Relaxed surfaces of Cu2ZnSnTeSe3 (Cm)

Miller indices refer to the conventional cell with roughly a = 8.3 Å, b = 8.3 Å, c = 7.2 Å, beta = 125.3°. A slab's termination, or an adsorbate's site, needn't be the most stable one. Unless it was free, the lattice is the bulk crystal's, which may come from another functional.

A (001) slab (6 Cu, 9 Se, 3 Sn, 3 Te and 3 Zn atoms), relaxed in r2SCAN+rVV10 with the first 14 atoms held:
24
Lattice="5.7702 0 0 -0.0456 5.77 0 0 0 31.6229" pbc="T T F"
Se 2.927 0.049 11.662
Se 5.698 2.843 11.662
Cu 1.503 1.53 12.921
Cu 4.206 4.255 12.921
Te 0.005 5.72 14.284
Se 2.78 2.966 14.353
Sn 4.244 1.514 15.909
Zn 1.446 4.29 15.946
Se 0.008 2.946 17.443
Se 2.779 5.739 17.443
Cu 1.332 1.382 18.702
Cu 4.353 4.427 18.702
Se 5.677 0.093 20.134
Te 2.901 2.846 20.065
Cu 1.319 1.376 8.376
Te 3.066 3.002 8.384
Se 5.449 5.614 8.613
Zn 4.34 1.422 10.131
Sn 1.367 4.368 10.122
Sn 1.329 4.411 21.704
Zn 4.341 1.427 21.765
Cu 1.394 1.503 23.348
Se 5.535 3.036 23.261
Se 2.953 5.714 23.265

A (021) slab (8 Cu, 12 Se, 4 Sn, 4 Te and 4 Zn atoms), relaxed in r2SCAN+rVV10 with the first 16 atoms held:
32
Lattice="7.0665 0 0 -0.0191 8.1924 0 0 0 25.2245" pbc="T T F"
Te 5.838 0.085 10.465
Se 5.885 3.995 10.504
Se 2.548 6.145 10.566
Se 2.483 2.049 10.672
Cu 3.61 4.094 11.251
Zn 0.126 2.118 11.42
Sn 0.087 6.059 11.399
Cu 3.471 8.19 11.435
Te 3.491 4.176 13.789
Se 3.538 8.085 13.829
Se 0.22 2.044 13.891
Se 0.136 6.14 13.997
Cu 1.263 8.184 14.576
Sn 4.826 1.957 14.724
Zn 4.846 6.209 14.745
Cu 1.143 4.088 14.76
Te 1.158 4.193 7.018
Se 1.225 8.134 7.188
Se 4.935 2.067 7.302
Se 4.853 6.175 7.439
Cu 5.972 8.186 7.907
Sn 2.482 2.005 8.044
Zn 2.512 6.217 8.039
Cu 5.843 4.146 8.069
Se 1.24 4.156 17.187
Se 4.816 6.1 17.192
Te 1.212 8.111 17.185
Zn 2.409 2.134 17.412
Se 4.832 2.078 17.368
Cu 5.999 4.107 17.369
Cu 5.808 8.173 17.447
Sn 2.558 6.014 18.642

A (130) slab (10 Cu, 15 Se, 5 Sn, 5 Te and 5 Zn atoms), relaxed in r2SCAN+rVV10 with the first 15 atoms held:
40
Lattice="7.0756 0 0 0.01 10.8315 0 0 0 26.5761" pbc="T T F"
Se 4.877 9.179 11.027
Cu 7.083 10.12 11.216
Se 5.83 5.368 11.607
Sn 1.215 6.098 11.902
Se 0.153 1.499 12.163
Cu 2.359 2.306 12.681
Te 1.168 8.649 12.935
Zn 3.697 9.298 13.197
Se 2.515 4.552 13.538
Cu 4.721 5.493 13.728
Se 3.468 0.741 14.118
Sn 5.929 1.471 14.413
Se 4.877 7.703 14.674
Cu 7.083 8.51 15.192
Te 5.882 4.022 15.446
Se 5.097 10.119 7.278
Te 5.661 7.486 7.627
Cu 6.663 0.751 8.172
Se 6.882 3.064 8.278
Zn 0.84 7.741 8.797
Se 1.221 10.096 9.091
Cu 1.768 3.848 9.207
Sn 3.696 10.744 9.402
Se 2.443 6.121 9.613
Cu 4.963 6.985 10.014
Te 3.518 2.484 10.389
Zn 6.125 3.09 10.53
Zn 1.392 4.571 15.685
Se 0.176 10.767 16.054
Cu 2.449 0.825 16.336
Se 1.222 6.921 16.511
Sn 3.682 7.713 16.995
Se 2.509 3.077 17.237
Zn 5.7 0.504 17.808
Cu 4.841 3.903 17.822
Cu 6.773 6.253 18.085
Te 3.434 10.18 18.194
Se 4.616 6.126 18.776
Sn 0.699 3.988 19.004
Se 5.835 2.283 19.348

A (31-2) slab (10 Cu, 15 Se, 5 Sn, 5 Te and 5 Zn atoms), relaxed in r2SCAN+rVV10 with the first 14 atoms held:
40
Lattice="7.0665 0 0 -0.0645 10.7885 0 0 0 26.4894" pbc="T T F"
Sn 4.761 3.803 11.124
Se 5.821 8.48 11.399
Cu 3.545 7.828 11.776
Se 4.81 1.432 12.189
Zn 2.454 0.767 12.539
Te 3.427 5.513 12.819
Cu 1.079 4.582 13.108
Se 2.483 9.243 13.411
Sn 0.022 8.44 13.649
Se 1.146 2.329 13.924
Cu 5.937 1.676 14.3
Se 0.071 6.069 14.714
Zn 4.782 5.404 15.063
Te 5.754 10.15 15.344
Se 6.873 3.718 7.302
Te 6.052 6.237 7.551
Zn 5.094 2.321 8.091
Sn 2.323 9.981 8.152
Se 4.908 10.753 8.317
Cu 3.867 6.101 8.7
Se 3.322 3.791 8.963
Cu 0.977 3.146 9.3
Se 2.423 7.678 9.648
Zn 0.055 6.899 9.884
Te 1.173 0.804 10.241
Cu 5.774 10.75 10.551
Se 0.13 4.646 10.974
Cu 3.466 9.037 15.627
Se 4.823 3.084 15.911
Sn 2.322 2.391 16.225
Se 3.409 6.837 16.526
Cu 1.081 6.208 16.892
Se 2.331 10.694 17.021
Zn 0.05 10.023 17.741
Cu 6.009 2.361 17.794
Te 0.994 3.918 18.043
Cu 4.26 0.059 18.326
Se 0.028 7.713 18.428
Sn 4.514 8.128 18.621
Se 6.148 0.684 19.366

A (22-3) slab (12 Cu, 18 Se, 6 Sn, 6 Te and 6 Zn atoms), relaxed in r2SCAN+rVV10 with the first 16 atoms held:
48
Lattice="5.7702 0 0 0.1147 16.3519 0 0 0 24.7041" pbc="T T F"
Cu 1.417 11.3 11.223
Se 0.139 13.328 11.22
Cu 1.518 3.011 11.336
Te 5.719 5.01 11.264
Sn 1.526 7.266 11.307
Se 0.026 1.122 11.444
Se 5.763 9.363 11.38
Zn 1.473 15.391 11.411
Cu 4.222 1.084 13.263
Se 2.944 3.112 13.26
Te 2.869 11.146 13.304
Sn 4.446 13.402 13.347
Cu 4.438 9.147 13.376
Se 2.912 15.499 13.419
Zn 4.278 5.174 13.45
Se 2.946 7.258 13.484
Te 5.707 9.149 7.02
Se 5.758 5.203 7.103
Sn 1.724 11.399 7.061
Se 5.761 1.179 7.152
Se 5.704 13.314 7.274
Cu 0.9 15.376 7.686
Zn 1.053 3.264 7.841
Cu 1.139 7.089 7.837
Cu 4.42 5.169 9.035
Se 3.04 7.181 9.208
Te 2.898 15.165 9.192
Sn 4.346 1.094 9.268
Zn 4.416 9.302 9.26
Cu 4.482 13.123 9.29
Se 2.924 3.265 9.39
Se 2.978 11.278 9.432
Te 5.734 0.868 15.313
Se 5.791 9.284 15.317
Sn 1.412 3.227 15.371
Se 5.74 5.391 15.434
Cu 1.422 7.373 15.362
Zn 1.432 11.27 15.541
Se 0.14 13.43 15.492
Cu 1.77 15.291 15.576
Cu 3.907 5.133 16.846
Cu 3.95 13.361 16.81
Zn 3.71 0.931 16.959
Se 2.825 3.13 17.494
Se 2.814 11.426 17.5
Te 2.659 7.175 17.574
Sn 4.451 9.35 17.635
Se 2.887 15.267 17.633

A (221) slab (12 Cu, 18 Se, 6 Sn, 6 Te and 6 Zn atoms), relaxed in r2SCAN+rVV10 with the first 16 atoms held:
48
Lattice="5.7702 0 0 -0.0679 16.3191 0 0 0 24.7643" pbc="T T F"
Se 2.797 7.236 11.228
Cu 1.348 0.959 11.334
Zn 1.359 5.227 11.332
Sn 1.435 13.283 11.281
Se 2.855 15.46 11.293
Cu 1.473 9.231 11.448
Se 2.898 11.155 11.351
Te 2.8 3.04 11.492
Se 5.694 1.112 13.272
Sn 4.331 7.159 13.325
Se -0.019 9.336 13.337
Se 0.025 5.032 13.395
Cu 4.176 11.155 13.378
Zn 4.187 15.422 13.376
Cu 4.369 3.108 13.492
Te 5.628 13.236 13.536
Sn 1.487 9.127 6.974
Te 2.889 15.195 7.011
Se 2.887 3.117 7.211
Se 3.109 7.087 7.165
Se 3.01 11.307 7.158
Zn 1.876 0.987 7.853
Cu 1.941 5.214 7.877
Cu 1.736 13.111 7.865
Sn 4.421 3.125 9.245
Se 0.033 5.32 9.249
Zn 4.238 11.276 9.231
Se 5.622 13.391 9.222
Cu 4.141 15.355 9.194
Cu 4.192 7.16 9.256
Se 5.753 0.896 9.371
Te -0.018 9.157 9.399
Se 2.763 3.231 15.296
Se 2.811 11.275 15.31
Sn 1.424 0.991 15.414
Se 2.821 15.168 15.406
Cu 1.188 5.07 15.544
Zn 1.275 9.405 15.482
Te 2.742 7.126 15.6
Cu 1.417 13.179 15.557
Zn 4.59 3.253 16.857
Cu 4.627 15.204 16.889
Cu 4.849 7.27 16.995
Se -0.007 13.274 17.436
Se 5.696 5.183 17.527
Se 0.059 9.285 17.533
Te 5.696 1.057 17.72
Sn 4.044 11.285 17.73

A (31-1) slab (10 Cu, 15 Se, 5 Sn, 5 Te and 5 Zn atoms), relaxed in r2SCAN+rVV10 with the first 16 atoms held:
40
Lattice="7.0665 0 0 0.0454 10.7761 0 0 0 26.7974" pbc="T T F"
Zn 2.454 3.961 11.067
Se 4.81 3.242 11.286
Cu 3.471 7.798 11.626
Te 5.819 6.933 12.075
Sn 4.761 0.807 12.195
Se 0.155 0.069 12.59
Cu 5.937 4.552 12.96
Se 1.146 3.823 13.151
Zn 0.107 8.587 13.595
Se 2.464 7.868 13.814
Cu 1.079 1.647 14.153
Te 3.427 0.782 14.602
Sn 2.415 5.433 14.723
Se 4.875 4.695 15.118
Cu 3.591 9.178 15.487
Se 5.866 8.449 15.678
Se 4.983 1.549 7.445
Sn 3.039 3.262 7.575
Se 6.124 5.436 7.821
Cu 4 5.504 8.599
Se 0.21 9.373 8.648
Zn 5.148 10.461 8.904
Cu 5.743 3.312 8.968
Te 1.107 2.364 9.474
Sn 7.059 7.003 9.599
Se 2.466 6.251 10.137
Cu 1.186 10.743 10.362
Se 3.506 9.985 10.605
Se 0.028 1.733 16.334
Zn 4.664 2.477 16.298
Cu 5.758 6.291 16.731
Te 1.119 5.331 17.199
Sn 6.982 10.093 17.27
Cu 1.762 2.828 17.448
Se 2.41 9.433 17.595
Zn 2.814 7.11 17.971
Se 3.773 2.388 18.494
Cu 4.004 0.085 18.591
Se 4.926 6.76 18.954
Te 5.619 9.244 19.615

A (100) slab (8 Cu, 12 Se, 4 Sn, 4 Te and 4 Zn atoms), relaxed in r2SCAN+rVV10 with the first 16 atoms held:
32
Lattice="7.0756 0 0 0 8.1279 0 0 0 25.2628" pbc="T T F"
Se 0.153 1.967 10.487
Se 3.468 4.064 10.518
Se 0.153 6.161 10.487
Te 3.52 0 10.711
Sn 5.929 4.064 11.305
Zn 6.048 0 11.411
Cu 2.359 2.145 11.429
Cu 2.359 5.983 11.429
Se 2.515 2.097 13.833
Se 2.515 6.031 13.833
Se 5.83 0 13.865
Te 5.882 4.064 14.058
Sn 1.215 0 14.652
Cu 4.721 1.919 14.776
Zn 1.335 4.064 14.758
Cu 4.721 6.208 14.776
Se 1.098 0 7.131
Se 4.837 2.085 7.143
Se 4.837 6.042 7.143
Te 1.123 4.064 7.159
Sn 3.552 0 7.916
Cu 0.013 1.925 8.032
Zn 3.595 4.064 7.982
Cu 0.013 6.203 8.032
Se 4.791 2.105 17.198
Se 1.294 4.064 17.2
Se 4.791 6.022 17.198
Cu 0.005 2.171 17.44
Cu 0.005 5.957 17.44
Te 1.201 0 17.501
Zn 3.782 0 17.454
Sn 3.557 4.064 18.623

A (10-1) slab (8 Cu, 12 Se, 4 Sn, 4 Te and 4 Zn atoms), relaxed in r2SCAN+rVV10 with the first 16 atoms held:
32
Lattice="7.0946 0 0 0 8.1279 0 0 0 25.2483" pbc="T T F"
Cu 2.336 1.919 10.489
Sn 6.011 4.064 10.478
Cu 2.336 6.208 10.489
Zn 5.951 0 10.626
Se 3.563 0 11.234
Te 3.399 4.064 11.346
Se 0.12 1.967 11.433
Se 0.12 6.161 11.433
Sn 3.636 0 13.815
Cu 7.056 2.145 13.826
Cu 7.056 5.983 13.826
Zn 3.577 4.064 13.964
Se 1.189 4.064 14.571
Te 1.024 0 14.684
Se 4.84 2.097 14.771
Se 4.84 6.031 14.771
Sn 1.356 0 6.538
Cu 4.688 2.115 7.803
Zn 1.289 4.064 7.82
Se 5.959 4.064 7.83
Cu 4.688 6.013 7.803
Te 5.956 0 7.964
Se 2.397 1.993 8.069
Se 2.397 6.135 8.069
Cu 4.715 1.873 17.212
Sn 1.23 4.064 17.204
Cu 4.715 6.255 17.212
Zn 1.129 0 17.382
Se 5.891 0 18.006
Se 2.45 1.979 18.072
Te 5.727 4.064 18.136
Se 2.45 6.149 18.072

A (20-1) slab (6 Cu, 9 Se, 3 Sn, 3 Te and 3 Zn atoms), relaxed in r2SCAN+rVV10 with the first 8 atoms held:
24
Lattice="7.0665 0 0 -2.3921 6.6493 0 0 0 24.6895" pbc="T T F"
Sn 4.761 1.621 11.236
Se 0.155 2.454 11.321
Se 2.418 5.672 11.321
Zn 0.062 4.924 11.392
Se -1.246 5.844 13.267
Cu 1.079 1.588 13.367
Cu 3.545 5.097 13.367
Te 3.427 2.559 13.453
Sn -0.055 5.006 6.849
Se 0.195 2.361 7.184
Se 2.519 5.667 7.184
Zn 5.184 1.323 7.716
Se 3.514 2.498 9.13
Cu 1.204 1.738 9.249
Cu 3.446 4.928 9.249
Te -1.24 5.84 9.332
Se -0.001 2.389 15.359
Sn -0.043 4.998 15.41
Se 2.426 5.841 15.359
Zn 4.686 1.673 15.675
Cu 1.635 1.668 16.872
Cu 3.658 4.546 16.872
Te -1.342 5.911 17.632
Se 3.663 2.393 17.695

A (010) slab (6 Cu, 9 Se, 3 Sn, 3 Te and 3 Zn atoms), relaxed in r2SCAN+rVV10 with the first 8 atoms held:
24
Lattice="7.0756 0 0 -2.3519 6.6935 0 0 0 24.5524" pbc="T T F"
Se 3.468 2.445 11.204
Sn 5.929 3.232 11.204
Te -1.194 5.984 11.204
Zn 1.335 6.684 11.204
Cu 2.359 3.356 13.123
Se 2.515 5.76 13.171
Cu -0.003 0.009 13.348
Se 0.153 2.413 13.301
Sn 1.366 6.403 6.893
Te 3.363 2.571 6.976
Se -1.244 5.905 7.077
Zn 5.588 3.628 7.662
Cu 4.692 6.666 9.026
Se 0.121 2.418 9.098
Cu 2.391 3.35 9.215
Se 2.474 5.764 9.268
Te 3.569 2.648 15.248
Se -1.2 5.736 15.246
Sn 1.251 6.574 15.303
Zn -0.916 3.255 15.416
Cu 6.816 0.198 16.704
Cu 1.955 3.617 16.898
Se 0.105 2.372 17.362
Se 2.499 5.812 17.379

A (40-3) slab (12 Cu, 18 Se, 6 Sn, 6 Te and 6 Zn atoms), relaxed in r2SCAN+rVV10 with the first 18 atoms held:
48
Lattice="8.1279 0 0 -4.0639 12.2771 0 0 0 25.4697" pbc="T T F"
Te 4.064 5.319 10.615
Sn 4.064 0.769 10.998
Zn 0 0.752 11.156
Se 1.967 2.187 11.59
Se 6.161 2.187 11.59
Cu -2.145 9.513 12.007
Cu 2.145 9.513 12.007
Se 4.064 10.896 12.39
Te 0 10.769 12.543
Sn 0 6.219 12.926
Zn 4.064 6.201 13.085
Se -2.097 7.636 13.518
Se 2.097 7.636 13.518
Cu 2.145 2.685 13.936
Cu 5.983 2.685 13.936
Se 4.064 4.069 14.319
Te 0 3.941 14.472
Sn 4.064 11.668 14.855
Sn 0 2.189 6.714
Se 2.005 3.701 7.669
Se 6.123 3.701 7.669
Zn 4.064 2.54 7.838
Se 4.064 0.103 8.463
Sn 4.064 7.331 8.542
Te 0 0.011 8.63
Cu -1.906 11.05 8.82
Cu 1.906 11.05 8.82
Zn 0 7.716 9.724
Se -2.069 8.882 9.657
Se 2.069 8.882 9.657
Cu 1.95 4.027 10.024
Cu 6.178 4.027 10.024
Se 0 5.402 10.435
Zn 0 11.434 15.13
Se 2.145 0.766 15.36
Se 5.983 0.766 15.36
Cu -1.908 8.212 15.88
Cu 1.908 8.212 15.88
Se 0 9.485 16.443
Te 4.064 9.47 16.503
Sn 4.064 4.882 16.821
Zn 0 4.863 17.043
Cu 1.701 1.969 17.319
Cu 6.427 1.969 17.319
Se -1.995 6.293 17.344
Se 1.995 6.293 17.344
Te 4.064 2.554 18.291
Se 0 2.94 18.51
